Relaxed structures: I4/mmm Y2BiO2(001) on Fd-3m MgAl2O4(100)

2 cells of Y2BiO2(001) on 1 of MgAl2O4(100), with [110] along [011]; the film is strained by +4.6% and +4.6% in the plane and −2.9% along its normal. The learned potential PET-MAD placed the film on the substrate, for up to three pairs of terminations. DFT then relaxed up to 6 Å on each side of the interface, with the rest of the substrate held and the rest of the film rigid, and the same atoms of each slab alone.

The interface (18 Al, 4 Bi, 9 Mg, 44 O and 8 Y atoms), relaxed in r2SCAN+rVV10:
83
Lattice="5.7005 0 0 0 5.7005 0 0 0 44.8" pbc="T T F"
O 1.285 3.203 6.678
O 4.088 4.568 7.226
Al 5.66 3.941 7.312
Mg 2.751 3.095 7.849
O 5.614 1.124 8.922
O 2.785 1.272 9.028
Al 4.183 5.614 8.961
O 0.094 4.374 9.052
Al 1.347 0.054 9.286
O 2.715 4.439 9.298
Mg 0.008 2.702 10.092
O 4.086 0.012 10.971
O 1.56 0.078 11.09
Al 2.87 1.448 11.115
Al 2.835 4.282 11.135
O 1.573 2.844 11.238
O 4.125 2.849 11.215
Mg 5.639 5.698 12.138
O 2.85 1.578 13.029
O 2.85 4.122 13.029
Al 1.425 2.85 13.137
Al 4.275 2.85 13.137
O 0 1.578 13.245
O 0 4.122 13.245
Mg 2.85 0 14.145
O 1.272 2.85 15.044
O 4.429 2.85 15.044
Al 0 1.425 15.152
Al 0 4.275 15.152
O 1.272 0 15.261
O 4.429 0 15.261
Mg 2.85 2.85 16.16
O 0 1.272 17.06
O 0 4.429 17.06
Al 1.425 0 17.168
Al 4.275 0 17.168
O 2.85 1.272 17.276
O 2.85 4.429 17.276
Mg 0 2.85 18.176
O 1.578 0 19.075
O 4.122 0 19.075
Al 2.85 1.425 19.183
Al 2.85 4.275 19.183
O 1.578 2.85 19.292
O 4.122 2.85 19.292
Mg 0.001 5.643 20.189
O 2.857 1.578 21.1
O 2.855 4.111 21.102
O 0.011 1.57 21.233
Al 1.427 2.862 21.209
Al 4.278 2.85 21.198
O 5.692 4.086 21.349
Mg 2.928 5.685 22.208
Al 0.021 1.327 23.036
O 1.25 2.756 23.139
O 4.447 2.769 23.186
O 4.522 0.019 23.274
O 1.318 5.643 23.316
Al 5.633 4.251 23.375
Mg 2.836 2.608 24.294
Al 1.867 5.2 25.047
O 0.224 4.459 25.287
O 2.312 1.149 25.496
Y 4.792 4.798 27.192
Y 1.986 2.037 27.404
O 0.513 0.56 28.196
O 3.404 0.566 28.296
O 0.5 3.445 28.286
O 3.426 3.427 28.334
Y 4.826 1.971 29.343
Y 1.95 4.87 29.311
Bi 1.964 1.998 31.538
Bi 4.814 4.848 31.538
Y 4.809 1.997 33.697
Y 1.959 4.848 33.697
O 0.535 0.572 34.718
O 3.386 0.572 34.716
O 0.536 3.422 34.716
O 3.385 3.422 34.718
Y 1.96 1.996 35.743
Y 4.81 4.847 35.743
Bi 4.802 2.006 38.169
Bi 1.952 4.857 38.169

The strained slab of I4/mmm Y2BiO2(001) alone (4 Bi, 8 O and 8 Y atoms), relaxed in r2SCAN+rVV10:
20
Lattice="5.7005 0 0 0 5.7005 0 0 0 24" pbc="T T F"
Y 1.999 1.934 6.736
Y 4.849 4.784 6.737
O 0.575 0.508 7.527
O 3.426 0.511 7.527
O 0.574 3.359 7.527
O 3.424 3.359 7.527
Y 4.85 1.934 8.724
Y 2 4.784 8.724
Bi 1.998 1.934 10.67
Bi 4.848 4.785 10.67
Y 4.843 1.934 12.83
Y 1.993 4.784 12.83
O 3.42 0.509 13.848
O 0.57 3.359 13.848
O 0.568 0.508 13.85
O 3.418 3.358 13.85
Y 1.994 1.933 14.875
Y 4.844 4.783 14.875
Bi 4.835 1.943 17.301
Bi 1.985 4.793 17.301

The interface (18 Al, 4 Bi, 9 Mg, 44 O and 8 Y atoms), relaxed in r2SCAN+rVV10:
83
Lattice="5.7005 0 0 0 5.7005 0 0 0 44.8" pbc="T T F"
O 1.285 3.203 7.097
O 4.088 4.568 7.646
Al 5.66 3.941 7.731
Mg 2.751 3.095 8.268
O 5.614 1.124 9.342
O 2.785 1.272 9.448
Al 4.183 5.614 9.38
O 0.094 4.374 9.472
Al 1.347 0.054 9.706
O 2.715 4.439 9.717
Mg 0.008 2.702 10.511
O 4.086 0.012 11.39
O 1.56 0.078 11.509
Al 2.87 1.448 11.534
O 4.125 2.849 11.635
Al 2.835 4.282 11.555
O 1.573 2.844 11.657
Mg 5.639 5.698 12.557
O 2.85 1.578 13.448
O 2.85 4.122 13.448
Al 1.425 2.85 13.557
Al 4.275 2.85 13.557
O 0 1.578 13.665
O 0 4.122 13.665
Mg 2.85 0 14.564
O 1.272 2.85 15.464
O 4.429 2.85 15.464
Al 0 1.425 15.572
Al 0 4.275 15.572
O 1.272 0 15.68
O 4.429 0 15.68
Mg 2.85 2.85 16.58
O 0 1.272 17.479
O 0 4.429 17.479
Al 1.425 0 17.587
Al 4.275 0 17.587
O 2.85 1.272 17.696
O 2.85 4.429 17.696
Mg 0 2.85 18.595
O 1.578 0 19.494
O 4.122 0 19.494
Al 2.85 1.425 19.603
Al 2.85 4.275 19.603
O 1.578 2.85 19.711
O 4.122 2.85 19.711
Mg 0.001 5.661 20.609
O 2.857 1.569 21.511
O 2.853 4.124 21.518
Al 1.437 2.855 21.625
Al 4.264 2.854 21.623
O 0.002 1.578 21.673
O 5.699 4.1 21.767
Mg 2.936 5.691 22.656
Al 0.001 1.372 23.492
O 1.282 2.78 23.518
O 4.395 2.8 23.586
O 4.544 0.013 23.716
Al 5.665 4.238 23.723
O 1.341 0.002 23.806
Mg 2.784 2.597 24.844
O 0.34 4.23 25.565
Al 1.544 5.522 25.623
O 1.667 1.496 26.038
Bi 5.367 2.504 26.827
Bi 3.185 4.642 27.578
Y 2.953 1.702 29.57
Y 0.116 4.5 29.572
O 1.519 0.287 30.553
O 4.391 0.287 30.582
O 1.528 3.099 30.602
O 4.389 3.1 30.603
Y 0.105 1.677 31.633
Y 2.96 4.555 31.58
Bi 2.959 1.691 33.766
Bi 0.109 4.541 33.766
Y 0.111 1.691 35.707
Y 2.961 4.541 35.707
O 1.538 0.266 36.916
O 4.389 0.269 36.915
O 1.539 3.119 36.915
O 4.388 3.116 36.916
Y 2.962 1.693 37.735
Y 0.112 4.543 37.735

The strained slab of I4/mmm Y2BiO2(001) alone (4 Bi, 8 O and 8 Y atoms), relaxed in r2SCAN+rVV10:
20
Lattice="5.7005 0 0 0 5.7005 0 0 0 24" pbc="T T F"
Bi 0.052 1.01 6.643
Bi 3.05 5.181 6.661
Y 2.985 1.645 9.174
Y 0.127 4.575 9.175
O 1.556 3.109 10.098
O 4.407 3.109 10.108
O 1.556 0.26 10.194
O 4.407 0.26 10.211
Y 0.132 1.711 11.2
Y 2.979 4.509 11.199
Bi 2.982 1.684 13.325
Bi 0.132 4.534 13.325
Y 0.135 1.683 15.267
Y 2.985 4.534 15.267
O 1.562 0.259 16.475
O 4.413 0.261 16.475
O 1.562 3.112 16.475
O 4.412 3.109 16.475
Y 2.986 1.686 17.295
Y 0.136 4.536 17.295
